Relaxed point defects in SiSe2 (Ibam)

Each is one defect in a periodic cell, named by the atoms that it adds and removes. Nearby atoms may have rearranged, and its site needn't be the most stable one. Unless it was free, the lattice is the bulk crystal's, which may come from another functional.

B in place of one Si atom (BSe64Si31, charge -1), relaxed in r2SCAN+rVV10:
96
Lattice="0 9.575 -11.6978 0 9.575 11.6978 11.9968 9.575 0" pbc="T T T"
B 0 9.575 -10.242
Se 1.204 8.443 -8.953
Se 10.789 20.278 -8.953
Se 1.71 13.156 -8.769
Se 10.286 15.569 -8.769
Si -0.001 9.574 -7.441
Si 2.992 14.357 -7.313
Si 9.003 14.37 -7.314
Se 1.283 10.755 -5.898
Se 10.712 17.972 -5.895
Se 7.288 10.764 -5.847
Se 4.292 13.176 -5.848
Se 10.283 13.171 -5.847
Se 7.703 15.55 -5.849
Se 1.712 15.555 -5.845
Se 4.706 17.963 -5.848
Si -0.001 9.576 -4.45
Si 5.998 9.571 -4.386
Si 3.002 14.363 -4.386
Si 8.993 14.362 -4.387
Si 5.998 19.154 -4.386
Se 4.28 5.975 -2.921
Se 1.287 8.396 -2.949
Se 7.29 8.388 -2.923
Se 4.707 10.762 -2.925
Se 1.712 13.171 -2.927
Se 7.705 13.176 -2.922
Se 4.29 15.55 -2.923
Se 10.284 15.554 -2.928
Se 7.29 17.964 -2.925
Se 4.706 20.337 -2.923
Se 10.71 20.331 -2.948
Se 7.715 22.751 -2.922
Si 2.997 4.775 -1.459
Si -0.001 9.575 -1.487
Si 6.001 9.578 -1.461
Si 2.991 14.369 -1.457
Si 9.006 14.357 -1.457
Si 5.996 19.146 -1.461
Si 8.999 23.952 -1.461
Se 4.29 3.591 0.001
Se 1.709 5.968 0.001
Se 4.71 8.388 0.001
Se 1.284 10.763 -0.008
Se 7.295 10.759 0
Se 4.282 13.177 0.004
Se 10.287 13.155 -0.003
Se 7.716 15.548 0.006
Se 1.71 15.57 -0.002
Se 4.703 17.965 0
Se 10.712 17.961 -0.008
Se 7.287 20.337 0.001
Se 10.288 22.759 -0.001
Se 7.707 25.134 -0.001
Se 1.205 1.131 0.166
Se 10.794 27.59 0.166
Si 2.994 4.77 1.465
Si -0.001 9.575 1.46
Si 6.005 9.575 1.463
Si 9.005 14.344 1.461
Si 2.993 14.38 1.46
Si 5.992 19.151 1.463
Si 9.003 23.955 1.464
Se 4.282 5.973 2.922
Se 1.284 8.386 2.928
Se 7.296 8.391 2.926
Se 4.709 10.762 2.924
Se 1.708 13.184 2.926
Se 7.713 13.161 2.926
Se 10.288 15.542 2.926
Se 4.286 15.561 2.926
Se 7.287 17.963 2.924
Se 4.701 20.334 2.925
Se 10.712 20.339 2.927
Se 7.714 22.753 2.92
Si -0.001 9.575 4.404
Si 6 9.571 4.385
Si 9.001 14.349 4.387
Si 2.996 14.376 4.387
Si 5.996 19.153 4.385
Se 7.289 10.762 5.848
Se 4.279 13.173 5.847
Se 10.285 13.157 5.849
Se 1.711 15.567 5.85
Se 7.718 15.552 5.846
Se 4.708 17.962 5.848
Se 1.281 10.762 5.864
Se 10.714 17.963 5.864
Si 2.987 14.362 7.312
Si 9.009 14.362 7.311
Si 0 9.575 7.364
Se 1.291 8.402 8.808
Se 1.713 13.158 8.775
Se 10.285 15.567 8.774
Se 10.707 20.322 8.81
Si 0.001 9.573 10.352

B in place of one Si atom (BSe64Si31, atomic moments summing to 0.7 μB), loosely relaxed in r2SCAN+rVV10:
96
Lattice="0 9.575 -11.6978 0 9.575 11.6978 11.9968 9.575 0" pbc="T T T"
B -0.001 9.591 -10.234
Se 1.205 8.473 -8.977
Se 10.793 20.277 -8.973
Se 1.726 13.152 -8.765
Se 10.275 15.57 -8.767
Si 0.002 9.586 -7.406
Si 3.01 14.354 -7.308
Si 8.989 14.371 -7.308
Se 1.277 10.766 -5.91
Se 7.288 10.766 -5.851
Se 10.722 17.978 -5.915
Se 4.304 13.175 -5.84
Se 10.276 13.178 -5.847
Se 1.719 15.547 -5.85
Se 7.693 15.552 -5.844
Se 4.707 17.962 -5.848
Si 5.999 9.576 -4.386
Si 3.007 14.362 -4.384
Si 8.985 14.365 -4.385
Si 5.999 19.151 -4.387
Si 11.995 19.16 -4.43
Se 1.286 8.4 -2.954
Se 10.703 20.336 -2.951
Se 4.287 5.975 -2.919
Se 7.292 8.39 -2.925
Se 4.706 10.761 -2.924
Se 1.72 13.17 -2.923
Se 7.699 13.174 -2.922
Se 4.291 15.557 -2.924
Se 10.274 15.558 -2.926
Se 7.292 17.967 -2.922
Se 4.702 20.333 -2.926
Se 7.709 22.751 -2.918
Si 3.002 4.777 -1.457
Si 5.997 9.573 -1.462
Si 3.004 14.366 -1.46
Si 8.99 14.364 -1.461
Si 5.997 19.152 -1.462
Si 11.995 19.156 -1.479
Si 8.996 23.948 -1.457
Se 4.291 3.58 -0.001
Se 1.709 5.96 0.01
Se 4.709 8.384 0.004
Se 1.284 10.769 -0.006
Se 7.298 10.755 -0.002
Se 4.292 13.181 0.007
Se 10.279 13.17 -0.003
Se 7.701 15.547 0.005
Se 1.715 15.559 -0.002
Se 4.696 17.973 0
Se 10.712 17.964 -0.006
Se 7.288 20.34 0
Se 10.287 22.763 0.009
Se 7.706 25.142 -0.001
Se 1.173 1.158 0.199
Se 10.819 27.591 0.206
Si 3.005 4.769 1.465
Si 0 9.58 1.465
Si 6 9.577 1.462
Si 2.999 14.373 1.465
Si 8.992 14.354 1.464
Si 5.999 19.15 1.463
Si 8.992 23.954 1.465
Se 4.289 5.973 2.922
Se 1.287 8.395 2.938
Se 7.302 8.403 2.927
Se 4.705 10.762 2.923
Se 1.706 13.181 2.924
Se 7.711 13.158 2.929
Se 10.286 15.547 2.92
Se 4.279 15.572 2.929
Se 7.292 17.962 2.924
Se 4.697 20.324 2.926
Se 10.705 20.337 2.936
Se 7.707 22.753 2.924
Si 5.996 9.578 4.387
Si 2.996 14.372 4.386
Si 8.997 14.357 4.385
Si 5.999 19.146 4.388
Si 11.993 19.154 4.41
Se 7.29 10.764 5.849
Se 4.289 13.18 5.845
Se 7.705 15.547 5.845
Se 1.279 10.768 5.884
Se 10.285 13.172 5.851
Se 1.71 15.557 5.854
Se 4.708 17.96 5.851
Se 10.713 17.963 5.885
Si 2.997 14.361 7.314
Si 8.997 14.365 7.313
Si 11.993 19.155 7.361
Se 1.285 8.413 8.843
Se 1.716 13.161 8.777
Se 10.28 15.564 8.774
Se 10.7 20.323 8.839
Si 11.992 19.159 10.332

As in place of one Se atom (AsSe31Si16, charge +1), relaxed in r2SCAN+rVV10:
48
Lattice="0 0 -11.6978 -11.9968 0 0 -5.9984 9.575 -5.8489" pbc="T T T"
Si -12.112 9.551 -16.066
Se -16.595 8.83 -14.933
Se -10.801 8.286 -14.688
Se -13.596 5.834 -14.573
Se -7.689 6.025 -14.569
Si -2.933 4.576 -13.278
Si -9.011 4.786 -13.17
Si -11.984 9.491 -13.151
Se -4.845 1.168 -11.682
As -11.577 2.133 -11.69
Se -1.945 3.023 -11.719
Se -7.802 3.499 -11.717
Se -4.162 5.627 -11.697
Se -10.281 5.993 -11.693
Se -6.727 8.134 -11.684
Se -13.291 8.321 -11.685
Si -0.291 0.33 -10.2
Si -8.997 4.773 -10.241
Si -11.978 9.496 -10.227
Si -2.918 4.549 -10.139
Se -13.561 5.786 -8.839
Se -7.666 6.001 -8.842
Se -7.271 1.203 -8.685
Se -4.277 3.51 -8.678
Se -10.207 3.589 -8.711
Se -10.79 8.297 -8.692
Se -1.528 1.083 -8.452
Se -16.59 8.833 -8.452
Si -11.814 0.057 -7.314
Si -14.883 4.701 -7.295
Si -8.903 4.838 -7.312
Si -12.105 9.558 -7.31
Se -10.207 6.037 -5.869
Se -4.153 5.96 -5.874
Se -4.613 1.015 -5.845
Se -10.582 1.303 -5.845
Se -13.592 3.53 -5.842
Se -7.567 3.713 -5.841
Se -13.458 8.431 -5.846
Se -7.348 8.53 -5.841
Si -11.809 0.062 -4.367
Si -14.902 4.725 -4.423
Si -8.921 4.856 -4.399
Se -1.515 1.09 -3.222
Se -7.261 1.211 -2.993
Se -4.3 3.542 -3.04
Se -10.235 3.616 -3
Si -0.279 0.327 -1.477

As in place of one Se atom (AsSe63Si32, charge -1), relaxed in r2SCAN+rVV10:
96
Lattice="0 9.575 -11.6978 0 9.575 11.6978 11.9968 9.575 0" pbc="T T T"
Si 0.133 9.695 -10.284
Se 1.772 13.138 -8.788
Se 10.325 15.568 -8.793
Se 1.296 8.389 -8.723
Se 10.726 20.343 -8.734
Si -0.001 9.572 -7.304
Si 3.008 14.362 -7.306
Si 9.018 14.378 -7.348
Se 7.286 10.777 -5.869
Se 10.286 13.163 -5.888
Se 7.718 15.555 -5.882
Se 4.725 17.956 -5.865
Se 1.297 10.753 -5.809
Se 4.296 13.177 -5.834
Se 1.72 15.557 -5.842
Se 10.699 17.967 -5.812
Si 0.003 9.571 -4.365
Si 6.016 9.574 -4.402
Si 3.004 14.364 -4.377
Si 9.007 14.359 -4.423
Si 6.004 19.151 -4.396
Se 7.713 13.178 -2.962
Se 10.307 15.542 -2.963
Se 4.297 5.996 -2.93
Se 1.293 8.38 -2.892
Se 7.305 8.381 -2.943
Se 4.737 10.772 -2.937
Se 1.723 13.166 -2.912
Se 4.285 15.558 -2.912
Se 7.296 17.943 -2.95
Se 4.723 20.329 -2.923
Se 10.708 20.33 -2.889
Se 7.708 22.787 -2.937
Si 6.023 9.575 -1.477
Si 9.019 14.351 -1.497
Si 6.014 19.125 -1.473
Si 9.026 23.97 -1.494
Si 3.035 4.806 -1.446
Si 0.001 9.564 -1.434
Si 2.996 14.372 -1.447
As 1.486 1.321 0.029
Se 4.415 3.722 0.011
Se 1.731 5.985 0.015
Se 4.751 8.37 -0.013
Se 1.289 10.756 0.03
Se 7.299 10.781 -0.017
Se 10.304 13.145 -0.048
Se 4.284 13.175 0.013
Se 1.715 15.568 0.015
Se 7.738 15.55 -0.035
Se 4.743 17.919 -0.014
Se 10.715 17.944 0.031
Se 7.295 20.328 -0.014
Se 10.317 22.782 -0.03
Se 7.742 25.166 -0.032
Se 10.773 27.598 0.032
Si 6.023 9.582 1.448
Si 9.024 14.342 1.419
Si 6.013 19.126 1.447
Si 9.03 23.977 1.43
Si 3.04 4.806 1.472
Si 0.001 9.567 1.496
Si 2.994 14.367 1.475
Se 7.302 8.387 2.917
Se 4.735 10.776 2.907
Se 1.717 13.167 2.941
Se 7.715 13.172 2.883
Se 10.302 15.534 2.893
Se 4.282 15.555 2.94
Se 7.295 17.937 2.918
Se 4.728 20.329 2.902
Se 7.709 22.798 2.875
Se 4.304 6 2.954
Se 1.292 8.384 2.956
Se 10.708 20.333 2.951
Si -0.001 9.571 4.43
Si 6.011 9.578 4.376
Si 2.997 14.366 4.405
Si 9.003 14.351 4.352
Si 6.008 19.142 4.371
Se 7.279 10.785 5.843
Se 10.274 13.149 5.822
Se 7.72 15.549 5.815
Se 4.731 17.948 5.841
Se 1.292 10.749 5.878
Se 4.29 13.175 5.86
Se 1.712 15.554 5.873
Se 10.695 17.967 5.875
Si 3 14.355 7.333
Si 9.012 14.368 7.282
Si 11.99 19.145 7.371
Se 10.318 15.56 8.729
Se 1.295 8.397 8.792
Se 1.763 13.137 8.819
Se 10.719 20.346 8.792
Si 0.126 9.699 10.347

As in place of one Se atom (AsSe63Si32, atomic moments summing to 0.5 μB), relaxed in r2SCAN+rVV10:
96
Lattice="0 9.575 -11.6978 0 9.575 11.6978 11.9968 9.575 0" pbc="T T T"
Si 11.984 19.197 -10.215
Se 1.27 8.388 -8.762
Se 1.731 13.183 -8.754
Se 10.309 15.555 -8.81
Se 10.697 20.355 -8.708
Si 0.007 9.574 -7.282
Si 3.013 14.376 -7.286
Si 9.02 14.365 -7.35
Se 7.318 10.741 -5.871
Se 10.296 13.166 -5.882
Se 7.736 15.562 -5.888
Se 4.714 17.96 -5.862
Se 1.292 10.766 -5.813
Se 4.303 13.185 -5.824
Se 1.717 15.556 -5.823
Se 10.733 17.939 -5.817
Si 0.012 9.563 -4.355
Si 6.017 9.562 -4.408
Si 3.004 14.364 -4.361
Si 9.012 14.364 -4.424
Si 6.006 19.147 -4.401
Se 4.728 10.758 -2.951
Se 7.712 13.18 -2.963
Se 10.301 15.547 -2.951
Se 4.722 20.361 -2.95
Se 7.724 22.752 -2.953
Se 4.305 5.988 -2.919
Se 1.3 8.382 -2.885
Se 7.301 8.371 -2.942
Se 1.712 13.169 -2.904
Se 4.279 15.564 -2.895
Se 7.274 17.951 -2.925
Se 10.709 20.326 -2.899
Si 3.019 4.8 -1.451
Si 6.011 9.566 -1.483
Si 9.004 14.359 -1.5
Si 5.991 19.165 -1.48
Si 9.015 23.943 -1.494
Si 0.002 9.57 -1.431
Si 2.99 14.368 -1.441
As 1.283 1.362 0.025
Se 4.342 3.645 0.012
Se 1.715 5.969 0.016
Se 4.719 8.384 -0.017
Se 1.282 10.768 0.031
Se 7.297 10.763 -0.023
Se 10.275 13.149 -0.026
Se 4.282 13.176 0.018
Se 1.698 15.555 0.021
Se 7.727 15.551 -0.027
Se 4.665 18.016 -0.013
Se 10.712 17.951 0.029
Se 7.295 20.342 -0.019
Se 10.297 22.742 -0.036
Se 7.734 25.137 -0.034
Se 10.683 27.571 0.026
Si 6.012 9.573 1.444
Si 9.005 14.358 1.445
Si 5.997 19.168 1.447
Si 9.019 23.942 1.425
Si 3.022 4.797 1.48
Si 0.003 9.567 1.492
Si 2.991 14.364 1.478
Se 4.308 5.985 2.947
Se 1.3 8.377 2.944
Se 7.302 8.378 2.904
Se 4.728 10.762 2.912
Se 1.713 13.169 2.944
Se 7.709 13.18 2.904
Se 10.298 15.546 2.899
Se 4.282 15.564 2.929
Se 7.284 17.952 2.887
Se 4.73 20.359 2.922
Se 7.733 22.749 2.886
Se 10.712 20.324 2.957
Si 0.012 9.558 4.413
Si 6.015 9.564 4.372
Si 3.003 14.371 4.396
Si 9.006 14.363 4.365
Si 6.015 19.14 4.368
Se 7.31 10.747 5.837
Se 10.288 13.165 5.824
Se 7.727 15.562 5.825
Se 4.719 17.955 5.826
Se 1.286 10.762 5.872
Se 4.3 13.185 5.855
Se 1.718 15.562 5.859
Se 10.731 17.93 5.87
Si 3.011 14.374 7.318
Si 9.012 14.368 7.286
Si 11.994 19.146 7.336
Se 10.305 15.557 8.744
Se 1.263 8.395 8.823
Se 1.727 13.184 8.785
Se 10.679 20.353 8.753
Si 11.972 19.208 10.267

One Se vacancy (Se63Si32), relaxed in r2SCAN+rVV10:
95
Lattice="0 9.5746 -11.6978 0 9.5746 11.6978 11.9972 9.5746 0" pbc="T T T"
Si 11.791 19.063 -10.53
Se 1.316 8.529 -9.091
Se 10.255 15.505 -8.826
Se 1.674 13.221 -8.72
Si 0.051 9.656 -7.535
Si 9.015 14.348 -7.302
Si 3.023 14.406 -7.31
Se 10.776 18.006 -6.058
Se 1.315 10.783 -5.985
Se 4.326 13.221 -5.855
Se 7.752 15.581 -5.851
Se 4.755 17.961 -5.858
Se 7.34 10.761 -5.849
Se 10.333 13.203 -5.828
Se 1.761 15.617 -5.84
Si 0.02 9.582 -4.516
Si 6.05 9.58 -4.379
Si 3.034 14.401 -4.386
Si 9.041 14.406 -4.381
Si 6.031 19.158 -4.391
Se 1.285 8.404 -3
Se 10.71 20.302 -3.015
Se 4.717 20.352 -2.954
Se 7.704 22.677 -2.989
Se 4.305 5.96 -2.871
Se 7.326 8.383 -2.912
Se 4.768 10.789 -2.928
Se 1.75 13.182 -2.943
Se 7.752 13.225 -2.913
Se 4.298 15.597 -2.908
Se 10.319 15.619 -2.93
Se 7.292 17.974 -2.899
Se 10.722 10.833 -2.693
Si 2.947 4.778 -1.461
Si 6.043 9.592 -1.46
Si 3.015 14.378 -1.463
Si 9.042 14.424 -1.464
Si 11.986 19.141 -1.503
Si 5.981 19.172 -1.463
Si 8.938 23.838 -1.46
Se 4.094 3.456 0.004
Se 1.713 6.026 0.002
Se 4.745 8.412 0.001
Se 1.265 10.739 0
Se 7.326 10.79 0.003
Se 4.312 13.197 0.001
Se 10.343 13.248 0.003
Se 1.698 15.533 0.003
Se 7.741 15.595 0.002
Se 4.668 18.008 0.003
Se 10.702 17.979 0.007
Se 7.263 20.363 0.003
Se 10.244 22.669 0.006
Se 7.556 24.922 0.001
Se 10.396 27.233 0.005
Si 2.947 4.78 1.467
Si 6.043 9.591 1.463
Si 3.017 14.377 1.467
Si 9.042 14.424 1.469
Si 11.991 19.146 1.51
Si 5.981 19.173 1.469
Si 8.937 23.842 1.467
Se 10.73 10.844 2.694
Se 4.303 5.966 2.876
Se 7.325 8.379 2.915
Se 4.767 10.785 2.932
Se 1.753 13.178 2.946
Se 7.751 13.224 2.916
Se 4.298 15.596 2.914
Se 10.316 15.62 2.937
Se 7.291 17.972 2.905
Se 1.293 8.413 3.005
Se 10.718 20.309 3.023
Se 4.717 20.353 2.959
Se 7.699 22.686 2.996
Si 6.05 9.575 4.383
Si 3.035 14.398 4.391
Si 9.039 14.404 4.387
Si 6.03 19.157 4.396
Si 0.026 9.583 4.523
Se 10.334 13.199 5.831
Se 1.761 15.611 5.846
Se 7.341 10.758 5.851
Se 4.325 13.214 5.859
Se 7.749 15.573 5.86
Se 4.755 17.963 5.864
Se 1.317 10.778 6
Se 10.776 18.001 6.056
Si 9.016 14.34 7.307
Si 3.023 14.398 7.316
Si 0.047 9.647 7.539
Se 1.674 13.215 8.728
Se 10.255 15.499 8.831
Se 1.31 8.52 9.095
Si 11.787 19.059 10.534
